Relaxed structures from a DFT study of interstitial H in amorphous InGaZnO4 of low density (5.24 g/cm³)

They can include metastable forms and reference structures, such as a clean host or a free molecule. Learned potentials proposed many of the starting structures, and made any amorphous part.

A periodic cell (24 Ga, 1 H, 24 In, 96 O and 24 Zn atoms, charge +1), relaxed in r2SCAN:
169
Lattice="13.1922 0 0 0 13.1922 0 0 0 13.1922" pbc="T T T"
O 3.66 1.835 0.055
O 10.03 6.766 0.198
O 11.473 2.703 0.321
Ga 8.204 0.728 0.417
O 5.928 8.261 0.443
O 12.32 11.729 0.454
O 2.684 12.627 0.526
In 11.58 0.501 0.595
Zn 12.929 3.97 0.754
O 7.233 5.498 0.853
O 0.491 0.841 1.017
Ga 9.873 3.363 1.065
O 12.916 5.95 1.176
O 8.484 2.251 1.406
Zn 7.191 11.161 1.444
O 1.388 9.817 1.505
In 1.015 11.905 1.587
Zn 4.455 6.255 1.7
O 5.355 12.131 1.672
O 3.307 4.616 1.751
O 8.312 12.699 1.784
In 4.081 0.589 1.966
O 2.734 7.329 1.973
In 10.904 6.556 2.068
Zn 1.024 2.139 2.347
O 10.306 4.538 2.403
In 1.523 5.673 2.411
Zn 5.877 8.617 2.352
O 10.943 0.434 2.615
Ga 7.489 5.918 2.59
O 4.234 9.621 2.655
O 0.419 3.884 2.778
Ga 2.534 8.984 2.751
O 5.462 1.979 2.907
Zn 7.334 2.41 2.944
O 7.201 9.892 2.908
O 2.775 1.86 2.981
O 5.812 6.714 3.003
Zn 4.067 3.357 3.054
O 8.945 6.99 3.083
Ga 9.238 13.16 3.344
O 0.078 11.889 3.419
O 3.047 12.353 3.414
O 7.3 4.304 3.494
O 11.956 7.558 3.601
In 4.833 11.278 3.721
Ga 12.262 0.147 3.891
Zn 8.38 8.743 3.948
O 0.366 1.444 4.175
O 8.636 1.48 4.253
Zn 10.08 4.658 4.302
O 1.386 6.256 4.404
O 1.821 9.258 4.444
O 6.051 12.817 4.424
O 9.13 11.747 4.532
O 4.134 4.4 4.633
Zn 11.515 9.034 4.62
Zn 5.075 6.034 4.749
In 2.278 0.546 4.758
Zn 5.443 1.348 4.936
In 0.059 3.413 4.941
Ga 12.826 6.513 4.88
Zn 0.805 10.846 4.904
O 11.884 4.985 4.952
Ga 7.258 4.15 5.314
O 11.313 0.052 5.402
O 4.344 7.673 5.419
O 9.788 9.236 5.361
O 7.386 8.155 5.545
O 5.55 10.428 5.563
In 7.297 11.587 5.55
O 3.701 1.659 5.736
In 2.333 7.649 5.682
O 8.948 4.78 5.751
O 12.308 10.266 5.811
Zn 10.63 11.461 5.802
O 6.74 2.523 5.928
Ga 8.267 1.482 6.093
Ga 3.45 3.478 6.073
Ga 5.717 8.689 6.059
O 1.452 12.281 6.067
O 1.657 3.86 6.198
O 6.375 5.538 6.164
Zn 8.129 6.494 6.229
O 0.135 7.421 6.468
O 12.459 2.68 6.778
O 7.719 13.136 6.892
Ga 9.213 8.991 7.086
In 11.4 1.03 7.205
O 9.515 2.14 7.343
Zn 12.613 9.127 7.426
O 8.043 10.413 7.45
O 4.363 3.908 7.574
Zn 0.66 3.395 7.849
O 2.588 7.141 7.773
O 8.887 7.335 7.777
Ga 1.219 12.18 7.849
O 10.5 12.299 7.759
Zn 6.05 4.772 7.934
O 5.668 8.62 7.945
Ga 0.859 6.635 8.09
O 10.757 9.401 8.219
Zn 8.58 12.262 8.312
O 13.082 0.181 8.52
O 0.362 10.615 8.544
Ga 9.217 3.345 8.73
O 7.787 4.528 8.768
O 0.208 5.138 8.849
Ga 6.827 9.792 8.768
O 2.726 12.547 8.786
H 10.704 8.793 8.992
In 4.23 7.641 9.118
O 13.118 7.881 9.113
O 1.838 2.783 9.232
In 11.724 11.508 9.217
O 6.042 11.296 9.435
In 3.767 3.828 9.52
O 10.339 4.709 9.499
O 5.054 5.692 9.455
In 8.843 6.297 9.554
O 3.141 9.444 9.569
Zn 2.718 1.055 9.681
In 4.021 11.323 9.775
O 4.412 1.884 9.947
Zn 11.904 6.143 9.867
In 1.165 9.176 10.137
O 7.932 9.207 10.085
O 9.549 2.201 10.218
Ga 13.038 0.942 10.27
O 8.685 12.289 10.27
O 12.48 2.654 10.424
O 10.469 7.362 10.449
O 11.542 13.12 10.668
In 0.85 4.007 10.808
Ga 9.774 0.506 10.856
O 11.191 10.38 10.857
Zn 9.243 10.462 10.901
O 2.714 4.829 11.015
O 5.291 7.94 11.001
O 1.405 0.674 11.197
Zn 6.717 12.137 11.177
In 10.876 3.614 11.302
O 7.742 6.439 11.394
O 4.595 12.515 11.413
In 5.758 5.698 11.461
O 12.463 5.245 11.597
In 5.216 1.615 11.782
O 0.819 10.459 11.765
O 5.237 3.75 11.926
O 1.471 7.8 11.915
In 7.133 8.836 12.034
Ga 10.416 8.107 12.148
O 6.963 0.653 12.274
Ga 12.233 10.434 12.381
O 9.117 9.343 12.509
O 9.384 4.125 12.621
Zn 13.119 6.859 12.634
Ga 4.385 8.02 12.634
O 9.795 0.494 12.692
O 3.485 9.602 12.708
O 6.597 10.841 12.687
Ga 1.894 1.145 12.911
O 1.305 3.195 12.895
In 3.345 4.08 12.907
Ga 8.579 5.737 12.914
O 4.262 6.204 12.928
O 12.04 8.62 12.861
Ga 1.678 9.285 12.976
In 4.457 11.379 13.17

A periodic cell (24 Ga, 1 H, 24 In, 96 O and 24 Zn atoms, charge +1), relaxed in HSE06:
169
Lattice="13.1922 0 0 0 13.1922 0 0 0 13.1922" pbc="T T T"
O 3.664 1.825 0.057
O 10.013 6.768 0.202
O 11.472 2.694 0.349
Ga 8.207 0.735 0.411
O 5.938 8.266 0.421
O 12.305 11.733 0.434
O 2.671 12.628 0.542
In 11.571 0.505 0.609
Zn 12.931 3.962 0.769
O 7.245 5.485 0.852
O 0.481 0.84 1.009
Ga 9.877 3.367 1.068
O 12.914 5.946 1.185
O 8.486 2.257 1.395
Zn 7.185 11.173 1.444
O 1.395 9.825 1.497
In 0.982 11.899 1.546
O 3.295 4.619 1.746
Zn 4.433 6.259 1.689
O 5.335 12.121 1.66
O 8.315 12.709 1.778
In 4.08 0.575 1.984
O 2.715 7.327 1.984
In 10.882 6.545 2.067
Zn 5.872 8.616 2.334
Zn 1.03 2.126 2.355
O 10.307 4.536 2.411
In 1.517 5.671 2.417
O 10.951 0.407 2.623
Ga 7.481 5.91 2.584
Ga 2.533 8.987 2.749
O 4.235 9.61 2.687
O 0.434 3.879 2.787
O 5.46 1.966 2.905
Zn 7.332 2.413 2.934
O 7.202 9.883 2.89
O 2.778 1.847 2.978
O 5.805 6.707 2.988
Zn 4.063 3.35 3.053
O 8.932 6.987 3.064
Ga 9.237 13.152 3.344
O 0.115 11.905 3.403
O 7.291 4.303 3.495
O 3.103 12.37 3.453
O 11.928 7.519 3.614
In 4.853 11.269 3.723
Ga 12.279 0.14 3.891
Zn 8.362 8.726 3.946
O 0.378 1.437 4.184
O 8.646 1.473 4.251
Zn 10.115 4.64 4.321
O 1.386 6.263 4.403
O 1.826 9.251 4.445
O 6.071 12.801 4.419
O 9.132 11.752 4.545
O 4.133 4.395 4.632
Zn 11.488 9.013 4.614
Zn 5.083 6.031 4.747
In 2.288 0.539 4.763
Zn 5.449 1.331 4.932
In 0.082 3.397 4.949
Ga 12.83 6.499 4.885
Zn 0.81 10.846 4.9
O 11.913 4.96 4.969
Ga 7.266 4.143 5.309
O 11.342 0.043 5.405
O 4.345 7.662 5.44
O 9.771 9.219 5.363
O 7.375 8.141 5.553
O 5.574 10.426 5.558
In 7.304 11.595 5.559
O 3.704 1.654 5.728
O 8.947 4.78 5.739
In 2.338 7.648 5.673
O 12.306 10.251 5.784
Zn 10.642 11.462 5.804
O 6.755 2.516 5.916
Ga 8.276 1.478 6.089
Ga 3.46 3.469 6.068
Ga 5.714 8.691 6.06
O 1.457 12.283 6.069
O 1.668 3.844 6.198
O 6.376 5.514 6.167
Zn 8.118 6.482 6.248
O 0.133 7.419 6.465
O 12.471 2.667 6.776
O 7.729 13.137 6.891
Ga 9.2 8.978 7.085
In 11.409 1.03 7.192
O 9.526 2.132 7.343
Zn 12.61 9.141 7.422
O 8.046 10.409 7.452
O 4.357 3.889 7.581
O 2.586 7.165 7.767
O 8.857 7.335 7.799
Ga 1.223 12.196 7.849
O 10.519 12.306 7.765
Zn 0.657 3.416 7.851
Zn 6.043 4.759 7.94
O 5.655 8.64 7.946
Ga 0.86 6.658 8.086
O 10.752 9.383 8.198
Zn 8.596 12.262 8.309
O 13.089 0.193 8.523
O 0.358 10.636 8.545
Ga 9.216 3.333 8.731
O 7.792 4.515 8.764
O 0.225 5.159 8.848
Ga 6.819 9.809 8.763
O 2.73 12.557 8.784
H 10.702 8.787 8.973
In 4.231 7.652 9.108
O 13.133 7.904 9.11
O 1.824 2.784 9.243
In 11.741 11.534 9.222
O 6.027 11.314 9.412
In 3.736 3.832 9.504
O 10.338 4.699 9.493
O 5.027 5.693 9.456
In 8.845 6.273 9.555
O 3.139 9.45 9.584
Zn 2.733 1.058 9.705
In 4.019 11.326 9.755
Zn 11.907 6.141 9.865
O 4.41 1.921 9.987
In 1.168 9.184 10.139
O 7.904 9.241 10.095
O 9.552 2.205 10.224
Ga 13.046 0.957 10.27
O 8.685 12.307 10.27
O 12.484 2.661 10.455
O 10.457 7.345 10.453
O 11.545 13.14 10.652
In 0.852 4.005 10.826
O 11.19 10.408 10.842
Ga 9.779 0.511 10.858
Zn 9.243 10.471 10.895
O 2.719 4.798 11.028
O 5.288 7.942 10.987
O 1.404 0.685 11.204
Zn 6.694 12.157 11.165
In 10.876 3.624 11.292
O 7.731 6.399 11.375
O 4.576 12.504 11.396
In 5.739 5.703 11.452
O 12.47 5.246 11.588
In 5.231 1.662 11.806
O 0.81 10.452 11.765
O 1.459 7.815 11.914
O 5.255 3.771 11.99
In 7.123 8.869 12.029
Ga 10.398 8.096 12.147
O 6.95 0.668 12.281
Ga 12.223 10.428 12.37
O 9.108 9.338 12.494
O 9.415 4.137 12.625
Zn 13.114 6.862 12.646
Ga 4.395 8.031 12.618
O 9.8 0.497 12.693
O 3.491 9.605 12.727
O 6.585 10.857 12.675
O 12.02 8.623 12.844
Ga 1.896 1.148 12.917
O 1.313 3.196 12.905
In 3.348 4.073 12.916
Ga 8.572 5.731 12.902
O 4.254 6.223 12.915
Ga 1.686 9.29 12.971
In 4.446 11.398 13.152

A periodic cell (24 Ga, 24 In, 96 O and 24 Zn atoms), relaxed in r2SCAN:
168
Lattice="13.1922 0 0 0 13.1922 0 0 0 13.1922" pbc="T T T"
O 3.666 1.812 0.047
O 10 6.755 0.24
O 11.472 2.68 0.335
Ga 8.223 0.69 0.427
O 5.934 8.226 0.443
O 12.307 11.713 0.466
O 2.691 12.61 0.524
In 11.577 0.49 0.608
Zn 12.925 3.958 0.738
O 7.23 5.427 0.841
O 0.492 0.828 1.012
Ga 9.87 3.345 1.064
O 12.911 5.934 1.175
O 8.491 2.218 1.409
Zn 7.207 11.131 1.414
O 1.397 9.806 1.505
In 1.005 11.889 1.55
O 5.382 12.129 1.643
O 3.29 4.59 1.75
Zn 4.432 6.224 1.694
O 8.361 12.645 1.788
In 4.093 0.574 1.964
O 2.727 7.317 1.976
In 10.899 6.53 2.083
Zn 1.029 2.128 2.346
O 10.309 4.505 2.411
In 1.51 5.665 2.413
Zn 5.88 8.576 2.357
O 10.963 0.392 2.633
Ga 7.475 5.868 2.576
O 4.249 9.609 2.651
O 0.417 3.874 2.765
Ga 2.547 8.978 2.756
O 5.478 1.963 2.901
O 7.183 9.89 2.903
O 2.783 1.851 2.966
Zn 7.361 2.373 2.973
O 5.795 6.665 2.973
Zn 4.08 3.344 3.065
O 8.928 6.939 3.058
O 0.165 11.953 3.419
O 3.144 12.364 3.437
Ga 9.268 13.087 3.372
O 7.334 4.271 3.517
O 11.931 7.593 3.58
In 4.913 11.265 3.695
Ga 12.294 0.164 3.91
Zn 8.326 8.673 3.939
O 0.388 1.472 4.191
O 8.66 1.417 4.256
Zn 10.047 4.689 4.306
O 1.334 6.242 4.405
O 1.81 9.246 4.434
O 6.163 12.793 4.387
O 4.151 4.41 4.628
Zn 11.372 9.052 4.608
O 9.219 11.678 4.592
In 2.289 0.529 4.751
Zn 5.11 6.055 4.765
Zn 5.477 1.298 4.917
In 0.07 3.454 4.932
O 11.868 5.007 4.919
Ga 12.777 6.556 4.871
Zn 0.796 10.831 4.889
Ga 7.277 4.163 5.346
O 7.143 7.988 5.319
O 11.363 0.102 5.43
O 4.272 7.664 5.399
O 9.675 8.942 5.392
O 5.545 10.448 5.581
In 7.345 11.541 5.568
O 3.737 1.641 5.707
In 2.28 7.633 5.683
O 12.278 10.274 5.715
O 8.944 4.852 5.773
O 6.76 2.512 5.899
Zn 10.71 11.531 5.925
Ga 5.641 8.693 6.031
Ga 8.273 1.461 6.092
Ga 3.489 3.461 6.061
O 1.461 12.263 6.059
O 1.692 3.833 6.185
O 6.361 5.513 6.202
Zn 8.098 6.584 6.219
O 0.108 7.431 6.479
O 12.449 2.76 6.775
O 7.693 13.129 6.895
In 11.417 1.105 7.231
Ga 9.372 9.046 7.216
O 9.502 2.182 7.316
Zn 12.54 9.113 7.415
O 8.041 10.394 7.433
O 4.379 3.858 7.585
Zn 0.692 3.397 7.836
O 2.568 7.131 7.778
O 8.804 7.403 7.805
Ga 1.211 12.175 7.844
O 10.468 12.462 7.799
O 5.636 8.604 7.92
Zn 6.048 4.762 7.958
Ga 0.84 6.635 8.108
O 10.829 9.702 8.072
Zn 8.555 12.266 8.321
O 13.118 0.22 8.485
O 0.368 10.611 8.532
Ga 9.202 3.343 8.733
Ga 6.827 9.753 8.733
O 7.772 4.523 8.814
O 2.733 12.53 8.774
O 0.212 5.122 8.858
In 4.21 7.63 9.118
O 13.099 7.854 9.145
O 1.845 2.766 9.228
In 11.647 11.406 9.156
O 6.047 11.258 9.422
In 3.771 3.8 9.528
O 10.342 4.686 9.479
O 5.028 5.678 9.46
In 8.851 6.309 9.552
O 3.126 9.431 9.582
Zn 2.71 1.031 9.679
In 4.027 11.304 9.758
Zn 11.914 6.153 9.892
O 4.41 1.851 9.951
In 1.134 9.19 10.126
O 7.91 9.163 10.068
O 9.552 2.164 10.203
Ga 13.03 0.886 10.255
O 8.678 12.245 10.276
O 12.478 2.603 10.442
O 10.447 7.228 10.573
O 11.543 13.052 10.627
Ga 9.79 0.461 10.837
In 0.845 3.969 10.802
Zn 9.269 10.367 10.833
O 11.197 10.346 10.882
O 2.707 4.796 11.02
O 5.279 7.924 10.998
O 1.402 0.648 11.194
Zn 6.737 12.096 11.172
In 10.872 3.596 11.28
O 7.724 6.426 11.402
O 4.607 12.489 11.403
In 5.754 5.675 11.459
O 12.475 5.2 11.613
In 5.225 1.579 11.781
O 0.816 10.445 11.785
O 5.232 3.722 11.909
O 1.458 7.784 11.91
In 7.13 8.8 12.023
Ga 10.411 8.088 12.191
O 6.967 0.614 12.294
Ga 12.225 10.415 12.391
O 9.101 9.323 12.505
O 9.393 4.109 12.615
Zn 13.11 6.841 12.633
Ga 4.386 7.998 12.637
O 9.807 0.475 12.68
O 3.484 9.577 12.721
O 6.589 10.803 12.678
Ga 1.891 1.137 12.904
O 1.307 3.163 12.894
In 3.343 4.052 12.906
Ga 8.577 5.717 12.908
O 4.251 6.18 12.921
O 12.037 8.603 12.9
Ga 1.676 9.258 12.977
In 4.459 11.359 13.163

A periodic cell (24 Ga, 1 H, 24 In, 96 O and 24 Zn atoms, net moment 1 μB), relaxed in r2SCAN:
169
Lattice="13.1922 0 0 0 13.1922 0 0 0 13.1922" pbc="T T T"
O 3.639 1.832 0.039
Ga 8.193 0.739 0.435
O 11.486 2.689 0.367
O 9.926 6.743 0.356
O 6.109 8.267 0.385
O 12.282 11.72 0.463
O 2.682 12.625 0.51
In 11.553 0.494 0.577
Zn 12.924 3.963 0.766
O 7.187 5.396 0.89
O 0.478 0.825 1.012
Ga 9.888 3.331 1.104
O 12.889 5.929 1.211
O 8.476 2.249 1.439
Zn 7.189 11.169 1.421
O 1.42 9.814 1.509
In 0.998 11.886 1.554
O 5.347 12.116 1.642
O 3.28 4.613 1.749
Zn 4.405 6.253 1.702
O 8.328 12.689 1.786
In 4.069 0.573 1.951
O 2.692 7.316 1.99
In 10.886 6.484 2.176
Zn 1.008 2.128 2.341
Zn 5.909 8.599 2.297
O 10.304 4.469 2.479
In 1.497 5.674 2.469
O 10.933 0.431 2.608
Ga 7.444 5.88 2.609
O 4.253 9.572 2.656
O 0.423 3.877 2.8
Ga 2.538 8.978 2.769
O 5.448 1.96 2.892
O 7.195 9.905 2.894
O 2.763 1.848 2.963
Zn 7.318 2.405 2.966
Zn 4.058 3.343 3.046
O 5.774 6.708 2.981
O 8.904 6.93 3.121
O 0.095 11.915 3.412
O 3.076 12.35 3.412
Ga 9.235 13.154 3.356
O 7.242 4.285 3.533
O 11.94 7.571 3.629
In 4.852 11.256 3.683
Ga 12.26 0.162 3.878
Zn 8.331 8.703 3.935
O 0.365 1.455 4.176
O 8.628 1.476 4.263
Zn 10.044 4.599 4.372
O 1.765 9.281 4.424
O 6.092 12.788 4.371
O 1.351 6.277 4.463
O 4.127 4.38 4.628
Zn 11.458 9.064 4.621
O 9.162 11.739 4.552
In 2.268 0.532 4.744
Zn 5.03 6.042 4.744
Zn 5.441 1.296 4.913
In 0.051 3.423 4.945
O 11.863 4.992 4.943
Ga 12.787 6.536 4.928
Zn 0.755 10.855 4.922
O 9.716 9.132 5.321
O 11.322 0.12 5.396
Ga 7.199 4.148 5.352
O 4.246 7.672 5.361
O 7.234 8.074 5.421
In 7.302 11.54 5.529
O 5.51 10.433 5.555
O 3.708 1.631 5.72
In 2.257 7.73 5.741
O 8.891 4.767 5.79
O 12.246 10.29 5.816
O 6.694 2.503 5.923
Zn 10.645 11.544 5.852
Ga 5.628 8.675 6.003
Ga 8.231 1.479 6.099
Ga 3.459 3.449 6.072
O 1.427 12.293 6.069
O 1.661 3.803 6.197
O 6.323 5.549 6.176
Zn 8.097 6.532 6.195
O 0.062 7.453 6.514
O 12.418 2.75 6.79
O 7.665 13.12 6.853
Ga 9.309 9.043 7.106
In 11.36 1.105 7.207
O 9.457 2.193 7.339
H 2.439 9.419 7.281
O 7.993 10.379 7.408
Zn 12.453 9.143 7.51
O 4.34 3.888 7.588
O 9.008 7.322 7.681
O 10.441 12.433 7.742
O 2.553 7.063 7.801
Zn 0.657 3.408 7.855
Zn 5.996 4.812 7.945
O 5.58 8.561 7.886
Ga 1.198 12.185 7.856
Ga 0.801 6.655 8.125
O 10.665 9.638 8.239
Zn 8.512 12.288 8.309
O 13.069 0.211 8.516
O 0.324 10.642 8.53
Ga 9.174 3.416 8.724
Ga 6.829 9.647 8.701
O 7.736 4.589 8.772
O 2.723 12.527 8.789
O 0.175 5.136 8.865
In 4.165 7.647 9.146
O 1.812 2.783 9.25
O 13.047 7.878 9.15
In 11.641 11.551 9.172
In 3.735 3.826 9.537
O 10.288 4.79 9.5
O 4.992 5.699 9.472
In 8.761 6.394 9.529
O 6.054 11.054 9.548
O 3.036 9.439 9.56
Zn 2.685 1.037 9.69
In 4.028 11.281 9.757
O 4.378 1.878 9.94
Zn 11.857 6.18 9.882
O 7.956 8.78 9.86
Zn 9.888 9.29 10.117
O 9.53 2.273 10.206
In 1.017 9.26 10.169
O 8.546 12.473 10.189
Ga 12.986 0.941 10.274
O 12.449 2.661 10.45
O 10.424 7.348 10.599
O 11.473 13.131 10.65
Ga 9.699 0.543 10.826
In 0.815 4.019 10.816
O 11.511 10.246 10.75
O 2.68 4.835 11.035
O 5.331 7.98 10.96
O 1.36 0.669 11.197
Zn 6.846 12.125 11.16
In 10.838 3.652 11.282
O 7.733 6.36 11.417
O 4.606 12.522 11.353
In 5.749 5.695 11.453
O 12.431 5.264 11.611
In 5.198 1.597 11.765
O 5.198 3.747 11.898
O 1.416 7.81 11.903
In 7.238 8.938 11.913
O 0.88 10.481 11.873
O 9.224 9.373 12.212
O 6.91 0.649 12.345
Ga 10.421 8.04 12.371
Ga 12.253 10.405 12.408
Ga 4.535 8.056 12.637
O 9.77 0.576 12.674
O 9.411 4.126 12.676
Zn 13.126 6.851 12.681
O 3.548 9.579 12.742
O 6.611 10.854 12.667
Ga 1.872 1.143 12.904
O 1.286 3.191 12.901
In 3.326 4.075 12.909
O 4.284 6.251 12.929
Ga 8.521 5.69 12.953
O 12.042 8.611 12.997
Ga 1.743 9.246 12.992
In 4.473 11.41 13.109

A periodic cell (24 Ga, 1 H, 24 In, 96 O and 24 Zn atoms, net moment 1 μB), relaxed in HSE06:
169
Lattice="13.1922 0 0 0 13.1922 0 0 0 13.1922" pbc="T T T"
O 3.638 1.82 0.046
O 9.941 6.704 0.332
Ga 8.199 0.748 0.429
O 11.491 2.67 0.415
O 6.091 8.286 0.359
O 12.273 11.72 0.445
O 2.668 12.62 0.529
In 11.544 0.49 0.598
Zn 12.928 3.948 0.785
O 7.202 5.395 0.875
O 0.47 0.819 1.009
Ga 9.896 3.331 1.109
O 12.894 5.919 1.216
O 8.48 2.254 1.431
Zn 7.186 11.182 1.419
O 1.422 9.819 1.499
In 0.968 11.878 1.524
O 5.33 12.111 1.635
O 3.269 4.612 1.74
Zn 4.384 6.259 1.685
O 8.332 12.699 1.78
In 4.068 0.561 1.972
O 2.674 7.311 2.011
In 10.864 6.477 2.165
Zn 5.897 8.601 2.278
Zn 1.015 2.108 2.354
O 10.304 4.473 2.483
In 1.491 5.665 2.467
O 10.943 0.393 2.622
Ga 7.44 5.88 2.591
O 4.247 9.569 2.68
O 0.438 3.865 2.812
Ga 2.533 8.981 2.766
O 5.447 1.951 2.894
O 7.19 9.898 2.873
O 2.768 1.835 2.967
Zn 7.318 2.411 2.957
Zn 4.053 3.338 3.048
O 5.769 6.702 2.957
O 8.893 6.941 3.078
O 0.128 11.918 3.402
Ga 9.235 13.14 3.358
O 7.242 4.291 3.526
O 3.128 12.364 3.454
O 11.906 7.529 3.643
In 4.874 11.248 3.687
Ga 12.278 0.146 3.883
Zn 8.313 8.692 3.93
O 0.378 1.44 4.189
O 8.641 1.466 4.258
Zn 10.08 4.582 4.388
O 1.772 9.262 4.43
O 6.106 12.776 4.375
O 1.339 6.266 4.454
O 4.123 4.382 4.628
Zn 11.429 9.038 4.621
O 9.158 11.738 4.567
Zn 5.05 6.042 4.737
In 2.28 0.52 4.757
Zn 5.445 1.286 4.912
Ga 12.782 6.515 4.932
Zn 0.761 10.845 4.923
In 0.076 3.403 4.953
O 11.889 4.958 4.971
Ga 7.213 4.149 5.341
O 9.697 9.103 5.336
O 11.348 0.102 5.402
O 4.25 7.659 5.386
O 7.213 8.046 5.405
O 5.534 10.429 5.549
In 7.304 11.555 5.547
O 3.708 1.63 5.715
In 2.263 7.696 5.713
O 8.895 4.78 5.774
O 12.242 10.27 5.794
O 6.716 2.503 5.904
Zn 10.652 11.539 5.858
Ga 5.629 8.676 6.005
Ga 8.243 1.479 6.09
Ga 3.466 3.446 6.067
O 1.431 12.287 6.076
O 1.671 3.799 6.198
O 6.325 5.525 6.18
Zn 8.084 6.529 6.215
O 0.061 7.445 6.506
O 12.44 2.722 6.787
O 7.674 13.13 6.854
Ga 9.298 9.04 7.119
In 11.375 1.093 7.198
H 2.506 9.585 7.237
O 9.477 2.185 7.328
O 7.994 10.384 7.411
Zn 12.453 9.155 7.508
O 4.335 3.869 7.595
O 8.946 7.338 7.722
O 10.459 12.432 7.75
O 2.545 7.126 7.79
Zn 0.656 3.428 7.856
Zn 5.992 4.792 7.95
O 5.583 8.583 7.888
Ga 1.197 12.195 7.862
Ga 0.808 6.676 8.117
O 10.663 9.631 8.233
Zn 8.524 12.301 8.31
O 13.075 0.218 8.52
O 0.32 10.653 8.544
Ga 9.18 3.395 8.717
Ga 6.82 9.678 8.705
O 7.748 4.564 8.758
O 2.723 12.537 8.788
O 0.197 5.158 8.862
In 4.177 7.659 9.128
O 13.064 7.896 9.15
In 11.646 11.554 9.181
O 1.801 2.786 9.259
In 3.709 3.828 9.524
O 10.297 4.779 9.484
O 4.971 5.696 9.469
In 8.77 6.349 9.531
O 6.036 11.099 9.511
O 3.058 9.449 9.582
Zn 2.696 1.041 9.71
In 4.026 11.297 9.747
Zn 11.869 6.191 9.879
O 7.931 8.854 9.898
O 4.373 1.91 9.98
Zn 9.864 9.286 10.117
O 9.543 2.276 10.204
In 1.055 9.251 10.161
O 8.53 12.513 10.187
Ga 12.99 0.948 10.276
O 12.457 2.664 10.483
O 10.405 7.344 10.589
O 11.474 13.146 10.63
Ga 9.707 0.549 10.831
In 0.817 4.016 10.829
O 11.428 10.294 10.768
O 5.324 7.976 10.942
O 2.684 4.804 11.047
Zn 6.823 12.156 11.145
O 1.358 0.676 11.204
In 10.842 3.664 11.261
In 5.725 5.7 11.447
O 7.724 6.297 11.383
O 4.588 12.521 11.35
O 12.438 5.268 11.593
In 5.206 1.637 11.791
O 1.417 7.819 11.906
In 7.227 8.98 11.925
O 0.848 10.464 11.851
O 5.21 3.764 11.959
O 9.202 9.342 12.265
O 6.901 0.674 12.354
Ga 10.404 8.025 12.368
Ga 12.226 10.396 12.395
Ga 4.525 8.07 12.609
O 9.778 0.575 12.677
O 9.442 4.114 12.672
Zn 13.128 6.852 12.689
O 3.543 9.593 12.746
O 6.597 10.88 12.655
Ga 1.872 1.137 12.912
O 1.291 3.188 12.909
In 3.325 4.06 12.917
Ga 8.523 5.665 12.927
O 4.274 6.272 12.913
O 12.027 8.604 12.973
Ga 1.739 9.26 12.981
In 4.463 11.426 13.101
